Relaxed structures from a DFT study of NH3 adsorbed on Si-terminated IrSi(011) (axes b < a < c)

They can include metastable forms and reference structures, such as a clean host or a free molecule. Learned potentials proposed many of the starting structures, and made any amorphous part.

A slab (H3Ir48NSi48), relaxed in rev-vdW-DF2 with the first 48 atoms held:
100
Lattice="13.176 0 0 -5.5698 11.9409 0 0 0 22.5" pbc="T T F"
Si 6.923 2.416 6
Si -0.296 2.818 6
Si 2.237 5.401 6
Si 8.194 5.803 6
Si -2.449 8.386 6
Si 3.507 8.788 6
Si 6.04 11.371 6
Si -1.179 11.774 6
Ir 0.398 0.6 6.788
Ir 4.62 2.107 6.788
Ir 8.888 3.585 6.788
Ir -0.066 5.092 6.788
Ir 4.201 6.571 6.788
Ir 8.423 8.078 6.788
Ir -0.485 9.556 6.788
Ir 3.737 11.063 6.788
Ir 6.696 0.194 7.05
Ir 10.963 1.672 7.05
Ir 2.009 3.179 7.05
Ir 6.277 4.657 7.05
Ir -2.677 6.164 7.05
Ir 1.59 7.643 7.05
Ir 5.812 9.15 7.05
Ir -3.096 10.628 7.05
Si 2.703 0.961 7.837
Si 8.66 1.364 7.837
Si 11.193 3.947 7.837
Si 3.973 4.349 7.837
Si 6.506 6.932 7.837
Si -0.713 7.334 7.837
Si 1.82 9.917 7.837
Si 7.777 10.319 7.837
Si 12.434 0.724 8.916
Si 5.215 1.126 8.916
Si 7.747 3.709 8.916
Si 0.528 4.111 8.916
Si 3.061 6.694 8.916
Si 9.018 7.096 8.916
Si -1.625 9.68 8.916
Si 4.331 10.082 8.916
Ir 10.131 0.415 9.704
Ir 1.222 1.894 9.704
Ir 5.444 3.401 9.704
Ir 9.712 4.879 9.704
Ir 0.758 6.386 9.704
Ir 5.025 7.864 9.704
Ir -3.929 9.371 9.704
Ir 0.339 10.849 9.704
Ir 7.523 1.508 9.913
Ir -1.373 2.979 9.899
Ir 2.838 4.49 9.914
Ir 7.115 5.963 9.912
Ir -1.847 7.475 9.915
Ir 2.427 8.947 9.912
Ir 6.643 10.461 9.914
Ir -2.258 11.934 9.913
Si 3.509 2.275 10.748
Si 9.511 2.653 10.728
Si -1.174 5.258 10.746
Si 4.82 5.637 10.743
Si 7.315 8.245 10.747
Si 0.134 8.623 10.75
Si 2.622 11.236 10.73
Si -4.554 11.609 10.743
Si 0.123 2.151 11.879
Si 6.134 2.497 11.882
Si 8.608 5.134 11.887
Si 1.458 5.492 11.886
Si 3.92 8.108 11.88
Si -3.226 8.473 11.884
Si -0.767 11.104 11.887
Si 5.247 11.464 11.899
Ir 6.855 0.286 12.596
Ir 10.991 1.866 12.551
Ir 2.168 3.28 12.605
Ir 6.302 4.838 12.586
Ir -2.524 6.258 12.601
Ir 1.612 7.828 12.598
Ir 5.967 9.25 12.603
Ir -3.077 10.814 12.587
Ir 4.202 1.352 12.81
Ir 8.367 2.868 12.779
Ir -0.483 4.337 12.805
Ir 3.697 5.872 12.808
Ir 8.009 7.325 12.809
Ir -0.995 8.862 12.809
Ir 3.315 10.296 12.762
Ir 7.49 11.845 12.81
Si 1.863 1.063 13.418
Si 4.421 3.636 13.416
Si 10.351 4.029 13.413
Si -0.268 6.618 13.408
Si 5.675 7.032 13.414
Si 8.222 9.61 13.411
Si 0.988 10.024 13.428
Si 9.1 0.652 13.456
N 9.429 0.51 15.383
H 4.698 11.868 15.514
H 9.604 1.436 15.795
H 8.636 0.062 15.861

A slab (H3Ir48NSi48), relaxed in rev-vdW-DF2 with the first 48 atoms held:
100
Lattice="13.176 0 0 -5.5698 11.9409 0 0 0 22.5" pbc="T T F"
Si 6.923 2.416 6
Si -0.296 2.818 6
Si 2.237 5.401 6
Si 8.194 5.803 6
Si -2.449 8.386 6
Si 3.507 8.788 6
Si 6.04 11.371 6
Si -1.179 11.774 6
Ir 0.398 0.6 6.788
Ir 4.62 2.107 6.788
Ir 8.888 3.585 6.788
Ir -0.066 5.092 6.788
Ir 4.201 6.571 6.788
Ir 8.423 8.078 6.788
Ir -0.485 9.556 6.788
Ir 3.737 11.063 6.788
Ir 6.696 0.194 7.05
Ir 10.963 1.672 7.05
Ir 2.009 3.179 7.05
Ir 6.277 4.657 7.05
Ir -2.677 6.164 7.05
Ir 1.59 7.643 7.05
Ir 5.812 9.15 7.05
Ir -3.096 10.628 7.05
Si 2.703 0.961 7.837
Si 8.66 1.364 7.837
Si 11.193 3.947 7.837
Si 3.973 4.349 7.837
Si 6.506 6.932 7.837
Si -0.713 7.334 7.837
Si 1.82 9.917 7.837
Si 7.777 10.319 7.837
Si 12.434 0.724 8.916
Si 5.215 1.126 8.916
Si 7.747 3.709 8.916
Si 0.528 4.111 8.916
Si 3.061 6.694 8.916
Si 9.018 7.096 8.916
Si -1.625 9.68 8.916
Si 4.331 10.082 8.916
Ir 10.131 0.415 9.704
Ir 1.222 1.894 9.704
Ir 5.444 3.401 9.704
Ir 9.712 4.879 9.704
Ir 0.758 6.386 9.704
Ir 5.025 7.864 9.704
Ir -3.929 9.371 9.704
Ir 0.339 10.849 9.704
Ir 7.525 1.506 9.913
Ir -1.375 2.977 9.914
Ir 2.837 4.489 9.912
Ir 7.118 5.962 9.913
Ir -1.849 7.476 9.912
Ir 2.428 8.949 9.914
Ir 6.642 10.464 9.899
Ir -2.259 11.934 9.915
Si 3.513 2.274 10.749
Si 9.509 2.649 10.748
Si -1.174 5.259 10.743
Si 4.83 5.633 10.729
Si 7.315 8.249 10.727
Si 0.135 8.622 10.747
Si 2.631 11.229 10.743
Si -4.553 11.607 10.746
Si 0.115 2.148 11.886
Si 6.142 2.504 11.887
Si 8.6 5.121 11.882
Si 1.445 5.486 11.88
Si 3.926 8.107 11.898
Si -3.232 8.478 11.887
Si -0.773 11.105 11.884
Si 5.258 11.468 11.878
Ir 6.855 0.289 12.587
Ir 10.986 1.857 12.604
Ir 2.167 3.276 12.598
Ir 6.292 4.839 12.595
Ir -2.526 6.262 12.585
Ir 1.615 7.824 12.602
Ir 5.976 9.255 12.551
Ir -3.077 10.805 12.601
Ir 4.206 1.351 12.808
Ir 8.379 2.885 12.809
Ir -0.487 4.339 12.807
Ir 3.683 5.862 12.762
Ir 7.992 7.301 12.778
Ir -0.993 8.86 12.808
Ir 3.323 10.301 12.809
Ir 7.495 11.842 12.804
Si 9.106 0.644 13.417
Si 1.865 1.061 13.408
Si 4.42 3.638 13.427
Si 10.356 4.05 13.416
Si -0.273 6.622 13.413
Si 8.206 9.589 13.412
Si 0.988 10.02 13.411
Si 5.674 7.028 13.455
N 5.404 7.272 15.381
H 4.551 7.834 15.506
H 6.194 7.778 15.802
H 5.278 6.368 15.857
